Relaxed structures: P-3m1 Ge2Sb2Te5(0001) on C2/c Bi2Ti4O11(100)

7 cells of Ge2Sb2Te5(0001) on 2 of Bi2Ti4O11(100), with [1-100] along [010]; the film is strained by +3.4% and +0.6% in the plane and −1.8% along its normal. The learned potential PET-MAD placed the film on the substrate, for up to three pairs of terminations. DFT then relaxed up to 6 Å on each side of the interface, with the rest of the substrate held and the rest of the film rigid, and the same atoms of each slab alone.

The interface (24 Bi, 28 Ge, 132 O, 28 Sb, 70 Te and 48 Ti atoms), relaxed in r2SCAN+rVV10:
330
Lattice="-7.6026 0 0 -3.8013 -14.9409 0 0 0 71.68" pbc="T T F"
O -6.706 -2.852 7.095
O -2.905 -2.852 7.095
Bi -5.074 -1.427 7.209
Bi -1.272 -1.427 7.209
O -10.412 -14.912 7.887
O -6.611 -14.912 7.887
O -8.514 -5.375 8.315
O -4.712 -5.375 8.315
Bi -6.904 -3.908 8.906
Bi -3.102 -3.908 8.906
O -4.787 -2.402 9.074
O -0.985 -2.402 9.074
O -6.662 -7.19 9.496
O -2.86 -7.19 9.496
Ti -10.461 -14.447 9.649
Ti -6.66 -14.447 9.649
Ti -8.583 -6.703 9.576
Ti -4.782 -6.703 9.576
O -8.549 -14.665 9.806
O -4.747 -14.665 9.806
O -8.562 -8.615 10.402
O -4.761 -8.615 10.402
O -6.651 -1.141 10.64
O -2.85 -1.141 10.64
O -10.445 -12.895 10.664
O -6.644 -12.895 10.664
Ti -6.656 -8.72 10.919
Ti -2.855 -8.72 10.919
O -8.559 -5.651 10.998
O -4.758 -5.651 10.998
Ti -4.758 -1.339 10.973
Ti -0.956 -1.339 10.973
O -6.69 -10.383 11.677
O -2.889 -10.383 11.677
O -4.673 -3.033 11.701
O -0.872 -3.033 11.701
Ti -10.452 -12.126 12.276
Ti -6.651 -12.126 12.276
O -6.663 -7.778 12.415
O -2.862 -7.778 12.415
Ti -8.56 -4.631 12.534
Ti -4.759 -4.631 12.534
O -4.75 -0.46 12.534
O -0.948 -0.46 12.534
O -8.556 -12.378 12.711
O -4.755 -12.378 12.711
O -6.647 -4.819 12.876
O -2.846 -4.819 12.876
O -10.467 -13.753 13.714
O -6.665 -13.753 13.714
O -8.54 -6.282 13.714
O -4.739 -6.282 13.714
Ti -8.583 -14.024 13.823
Ti -4.782 -14.024 13.823
Ti -6.622 -6.554 13.823
Ti -2.821 -6.554 13.823
Bi -8.297 -9.51 14.278
Bi -4.496 -9.51 14.278
Bi -6.908 -2.039 14.278
Bi -3.107 -2.039 14.278
O -6.623 -10.967 14.367
O -2.821 -10.967 14.367
O -4.781 -3.496 14.367
O -0.98 -3.496 14.367
O -6.7 -8.119 15.048
O -2.899 -8.119 15.048
O -4.704 -0.648 15.048
O -0.902 -0.648 15.048
O -8.601 -13.111 15.618
O -4.8 -13.111 15.618
O -6.604 -5.641 15.618
O -2.803 -5.641 15.618
O -8.524 -10.264 16.299
O -4.722 -10.264 16.299
O -6.682 -2.793 16.299
O -2.881 -2.793 16.299
Bi -10.198 -11.721 16.388
Bi -6.397 -11.721 16.388
Bi -5.007 -4.25 16.388
Bi -1.206 -4.25 16.388
Ti -8.523 -14.676 16.843
Ti -4.722 -14.676 16.843
Ti -6.682 -7.206 16.843
Ti -2.881 -7.206 16.843
O -8.566 -7.478 16.952
O -4.765 -7.478 16.952
O -6.639 -0.007 16.952
O -2.838 -0.007 16.952
O -6.66 -8.946 17.822
O -2.859 -8.946 17.822
O -4.744 -1.475 17.822
O -0.942 -1.475 17.822
O -8.556 -13.394 18.201
O -4.754 -13.394 18.201
Ti -8.553 -9.14 18.187
Ti -4.751 -9.14 18.187
O -6.65 -5.923 18.201
O -2.848 -5.923 18.201
Ti -6.653 -1.669 18.187
Ti -2.851 -1.669 18.187
O -8.641 -10.812 18.978
O -4.84 -10.812 18.978
O -6.564 -3.342 18.978
O -2.763 -3.342 18.978
Ti -8.553 -12.484 19.769
Ti -4.751 -12.484 19.769
O -8.556 -8.23 19.754
O -4.754 -8.23 19.754
Ti -6.653 -5.014 19.769
Ti -2.851 -5.014 19.769
O -6.65 -0.76 19.754
O -2.848 -0.76 19.754
O -10.462 -12.678 20.133
O -6.66 -12.678 20.133
O -8.545 -5.208 20.133
O -4.744 -5.208 20.133
O -8.566 -14.146 21.004
O -4.765 -14.146 21.004
O -6.639 -6.676 21.004
O -2.838 -6.676 21.004
Ti -10.484 -14.418 21.113
Ti -6.682 -14.418 21.113
Ti -8.523 -6.948 21.113
Ti -4.722 -6.948 21.113
Bi -6.397 -9.903 21.567
Bi -2.595 -9.903 21.567
Bi -5.007 -2.433 21.567
Bi -1.206 -2.433 21.567
O -8.524 -11.361 21.657
O -4.722 -11.361 21.657
O -6.682 -3.89 21.657
O -2.881 -3.89 21.657
O -8.601 -8.513 22.338
O -4.8 -8.513 22.338
O -6.604 -1.042 22.338
O -2.803 -1.042 22.338
O -10.502 -13.505 22.907
O -6.7 -13.505 22.907
O -8.505 -6.035 22.907
O -4.704 -6.035 22.907
O -6.623 -10.657 23.588
O -2.821 -10.657 23.588
O -4.781 -3.187 23.588
O -0.98 -3.187 23.588
Bi -8.297 -12.114 23.678
Bi -4.496 -12.114 23.678
Bi -6.908 -4.644 23.678
Bi -3.107 -4.644 23.678
Ti -8.583 -7.6 24.132
Ti -4.782 -7.6 24.132
Ti -6.622 -0.129 24.132
Ti -2.821 -0.129 24.132
O -6.666 -7.852 24.205
O -2.864 -7.839 24.203
O -4.754 -0.385 24.334
O -0.942 -0.407 24.317
O -8.565 -9.32 25.088
O -4.759 -9.32 25.086
O -2.856 -1.838 25.18
O -6.653 -1.778 25.27
O -10.485 -13.623 25.364
Ti -6.653 -9.514 25.408
Ti -2.852 -9.507 25.434
O -6.632 -13.777 25.481
O -4.759 -6.382 25.549
O -8.552 -6.383 25.551
Ti -4.747 -2.043 25.676
Ti -0.971 -2.046 25.666
O -6.729 -11.172 26.123
O -2.933 -11.09 26.283
O -8.524 -3.786 26.279
O -4.746 -3.784 26.279
Ti -10.434 -12.814 26.961
Ti -6.639 -12.776 26.991
O -6.661 -8.557 26.984
O -2.865 -8.484 26.969
Ti -8.568 -5.448 27.049
Ti -4.764 -5.446 27.048
O -8.546 -13.036 27.292
O -4.641 -1.272 27.293
O -1.063 -1.258 27.28
O -4.746 -13.002 27.351
O -6.668 -5.556 27.56
O -2.862 -5.545 27.567
O -10.448 -14.508 27.962
Ti -8.569 -14.665 28.293
Ti -4.712 -14.67 28.298
O -6.64 -14.294 28.408
Ti -6.641 -7.452 28.39
Ti -2.852 -7.448 28.412
O -8.568 -6.961 28.482
O -4.77 -6.942 28.471
O -6.664 -11.612 28.709
O -10.424 -11.794 28.921
Bi -4.518 -10.311 29.005
Bi -8.329 -10.203 29.105
O -2.971 -8.771 29.674
O -6.713 -8.747 29.672
O -8.815 -14.247 30.044
O -4.44 -14.299 30.068
Bi -6.631 -12.79 30.54
Bi -10.471 -12.918 30.755
O -4.843 -11.432 30.752
O -8.268 -11.346 30.858
Te -5.741 -8.648 33.536
Te -1.951 -6.505 33.537
Te -9.593 -10.722 33.599
Te -5.758 -4.373 33.56
Te -1.952 -2.223 33.575
Te -5.763 -0.123 33.614
Te -5.742 -12.881 33.754
Sb -8.123 -8.634 35.233
Sb -4.368 -6.535 35.19
Sb -8.168 -4.407 35.213
Sb -8.197 -12.911 35.31
Sb -4.311 -10.701 35.311
Sb -4.324 -2.288 35.266
Sb -0.524 -0.167 35.313
Te -6.978 -6.494 37.232
Te -3.178 -4.369 37.237
Te -6.975 -2.254 37.249
Te -3.192 -0.096 37.241
Te -10.788 -12.9 37.259
Te -7.004 -10.758 37.25
Te -3.17 -8.601 37.255
Ge -5.477 -12.936 38.908
Ge -9.279 -10.801 38.908
Ge -5.477 -8.667 38.908
Ge -1.676 -6.532 38.908
Ge -5.477 -4.398 38.908
Ge -1.676 -2.264 38.908
Ge -5.477 -0.129 38.908
Te -8.23 -12.9 40.602
Te -4.429 -10.766 40.602
Te -8.23 -8.632 40.602
Te -4.429 -6.497 40.602
Te -8.23 -4.363 40.602
Te -4.429 -2.228 40.602
Te -0.627 -0.094 40.602
Ge -10.543 -12.936 42.282
Ge -6.742 -10.801 42.282
Ge -2.94 -8.667 42.282
Ge -6.742 -6.532 42.282
Ge -2.94 -4.398 42.282
Ge -6.742 -2.264 42.282
Ge -2.94 -0.129 42.282
Te -5.659 -12.908 43.903
Te -9.46 -10.773 43.903
Te -5.659 -8.639 43.903
Te -1.857 -6.504 43.903
Te -5.659 -4.37 43.903
Te -1.857 -2.235 43.903
Te -5.659 -0.101 43.903
Sb -8.045 -12.929 45.914
Sb -4.243 -10.794 45.914
Sb -8.045 -8.66 45.914
Sb -4.243 -6.526 45.914
Sb -8.045 -4.391 45.914
Sb -4.243 -2.257 45.914
Sb -0.442 -0.122 45.914
Te -10.678 -12.915 47.565
Te -6.877 -10.781 47.565
Te -3.075 -8.646 47.565
Te -6.877 -6.512 47.565
Te -3.075 -4.378 47.565
Te -6.877 -2.243 47.565
Te -3.075 -0.109 47.565
Te -5.672 -12.9 50.602
Te -9.473 -10.766 50.602
Te -5.672 -8.631 50.602
Te -1.87 -6.497 50.602
Te -5.672 -4.362 50.602
Te -1.871 -2.228 50.602
Te -5.672 -0.094 50.602
Sb -8.093 -12.925 52.264
Sb -4.292 -10.79 52.264
Sb -8.093 -8.656 52.264
Sb -4.292 -6.521 52.264
Sb -8.093 -4.387 52.264
Sb -4.292 -2.252 52.264
Sb -0.49 -0.118 52.264
Te -10.743 -12.904 54.286
Te -6.942 -10.769 54.286
Te -3.141 -8.635 54.286
Te -6.942 -6.501 54.286
Te -3.141 -4.366 54.286
Te -6.942 -2.232 54.286
Te -3.141 -0.097 54.286
Ge -5.477 -12.936 55.918
Ge -9.279 -10.801 55.918
Ge -5.477 -8.667 55.918
Ge -1.676 -6.532 55.918
Ge -5.477 -4.398 55.918
Ge -1.676 -2.264 55.918
Ge -5.477 -0.129 55.918
Te -8.23 -12.9 57.611
Te -4.429 -10.766 57.611
Te -8.23 -8.632 57.611
Te -4.429 -6.497 57.611
Te -8.23 -4.363 57.611
Te -4.429 -2.228 57.611
Te -0.627 -0.094 57.611
Ge -10.543 -12.936 59.292
Ge -6.742 -10.801 59.292
Ge -2.94 -8.667 59.292
Ge -6.742 -6.532 59.292
Ge -2.94 -4.398 59.292
Ge -6.742 -2.264 59.292
Ge -2.94 -0.129 59.292
Te -5.659 -12.909 60.947
Te -9.46 -10.774 60.947
Te -5.659 -8.64 60.947
Te -1.857 -6.506 60.947
Te -5.659 -4.371 60.947
Te -1.857 -2.237 60.947
Te -5.659 -0.102 60.947
Sb -8.025 -12.921 62.927
Sb -4.223 -10.786 62.927
Sb -8.025 -8.652 62.927
Sb -4.223 -6.517 62.927
Sb -8.025 -4.383 62.927
Sb -4.223 -2.249 62.927
Sb -0.422 -0.114 62.927
Te -10.67 -12.906 64.599
Te -6.869 -10.771 64.599
Te -3.067 -8.637 64.599
Te -6.869 -6.503 64.599
Te -3.067 -4.368 64.599
Te -6.869 -2.234 64.599
Te -3.068 -0.099 64.599

The strained slab of P-3m1 Ge2Sb2Te5(0001) alone (28 Ge, 28 Sb and 70 Te atoms), relaxed in r2SCAN+rVV10:
126
Lattice="-7.6026 0 0 -3.8013 -14.9409 0 0 0 44.8" pbc="T T F"
Te -5.768 -12.904 6.904
Te -9.57 -10.77 6.906
Te -5.771 -8.637 6.902
Te -1.969 -6.499 6.902
Te -5.77 -4.366 6.901
Te -1.968 -2.234 6.902
Te -5.771 -0.1 6.905
Sb -8.163 -12.918 8.572
Sb -4.362 -10.784 8.573
Sb -8.165 -8.647 8.573
Sb -4.363 -6.516 8.572
Sb -8.164 -4.38 8.571
Sb -4.361 -2.245 8.572
Sb -0.563 -0.112 8.573
Te -10.79 -12.902 10.544
Te -6.989 -10.765 10.543
Te -3.188 -8.633 10.545
Te -6.991 -6.497 10.544
Te -3.186 -4.364 10.542
Te -6.989 -2.229 10.544
Te -3.187 -0.093 10.544
Ge -5.482 -12.932 12.207
Ge -9.284 -10.797 12.207
Ge -5.482 -8.663 12.207
Ge -1.681 -6.528 12.207
Ge -5.482 -4.394 12.207
Ge -1.681 -2.26 12.207
Ge -5.482 -0.125 12.207
Te -8.235 -12.896 13.901
Te -4.434 -10.762 13.901
Te -8.235 -8.627 13.901
Te -4.434 -6.493 13.901
Te -8.235 -4.359 13.901
Te -4.434 -2.224 13.901
Te -0.632 -0.09 13.901
Ge -10.548 -12.932 15.582
Ge -6.747 -10.797 15.582
Ge -2.945 -8.663 15.582
Ge -6.747 -6.528 15.582
Ge -2.945 -4.394 15.582
Ge -6.747 -2.26 15.582
Ge -2.945 -0.125 15.582
Te -5.664 -12.903 17.202
Te -9.465 -10.769 17.202
Te -5.664 -8.635 17.202
Te -1.862 -6.5 17.202
Te -5.664 -4.366 17.202
Te -1.862 -2.231 17.202
Te -5.664 -0.097 17.202
Sb -8.05 -12.925 19.213
Sb -4.248 -10.79 19.213
Sb -8.05 -8.656 19.213
Sb -4.248 -6.522 19.213
Sb -8.05 -4.387 19.213
Sb -4.248 -2.253 19.213
Sb -0.447 -0.118 19.213
Te -10.683 -12.911 20.865
Te -6.881 -10.777 20.865
Te -3.08 -8.642 20.865
Te -6.882 -6.508 20.865
Te -3.08 -4.374 20.865
Te -6.881 -2.239 20.865
Te -3.08 -0.105 20.865
Te -5.677 -12.896 23.901
Te -9.478 -10.762 23.901
Te -5.677 -8.627 23.901
Te -1.875 -6.493 23.901
Te -5.677 -4.358 23.901
Te -1.875 -2.224 23.901
Te -5.677 -0.09 23.901
Sb -8.098 -12.921 25.563
Sb -4.297 -10.786 25.563
Sb -8.098 -8.652 25.563
Sb -4.297 -6.517 25.563
Sb -8.098 -4.383 25.563
Sb -4.297 -2.248 25.563
Sb -0.495 -0.114 25.563
Te -10.748 -12.9 27.585
Te -6.947 -10.765 27.585
Te -3.146 -8.631 27.585
Te -6.947 -6.497 27.585
Te -3.146 -4.362 27.585
Te -6.947 -2.228 27.585
Te -3.146 -0.093 27.585
Ge -5.482 -12.932 29.217
Ge -9.284 -10.797 29.217
Ge -5.482 -8.663 29.217
Ge -1.681 -6.528 29.217
Ge -5.482 -4.394 29.217
Ge -1.681 -2.26 29.217
Ge -5.482 -0.125 29.217
Te -8.235 -12.896 30.911
Te -4.434 -10.762 30.911
Te -8.235 -8.627 30.911
Te -4.434 -6.493 30.911
Te -8.235 -4.359 30.911
Te -4.434 -2.224 30.911
Te -0.632 -0.09 30.911
Ge -10.548 -12.932 32.592
Ge -6.747 -10.797 32.592
Ge -2.945 -8.663 32.592
Ge -6.747 -6.528 32.592
Ge -2.945 -4.394 32.592
Ge -6.747 -2.26 32.592
Ge -2.945 -0.125 32.592
Te -5.663 -12.905 34.246
Te -9.465 -10.77 34.246
Te -5.664 -8.636 34.246
Te -1.862 -6.502 34.246
Te -5.663 -4.367 34.246
Te -1.862 -2.233 34.246
Te -5.664 -0.098 34.246
Sb -8.03 -12.917 36.226
Sb -4.228 -10.782 36.226
Sb -8.03 -8.648 36.226
Sb -4.228 -6.513 36.226
Sb -8.03 -4.379 36.226
Sb -4.228 -2.245 36.226
Sb -0.427 -0.11 36.226
Te -10.675 -12.902 37.899
Te -6.874 -10.767 37.899
Te -3.072 -8.633 37.899
Te -6.874 -6.498 37.899
Te -3.072 -4.364 37.899
Te -6.874 -2.23 37.899
Te -3.072 -0.095 37.899
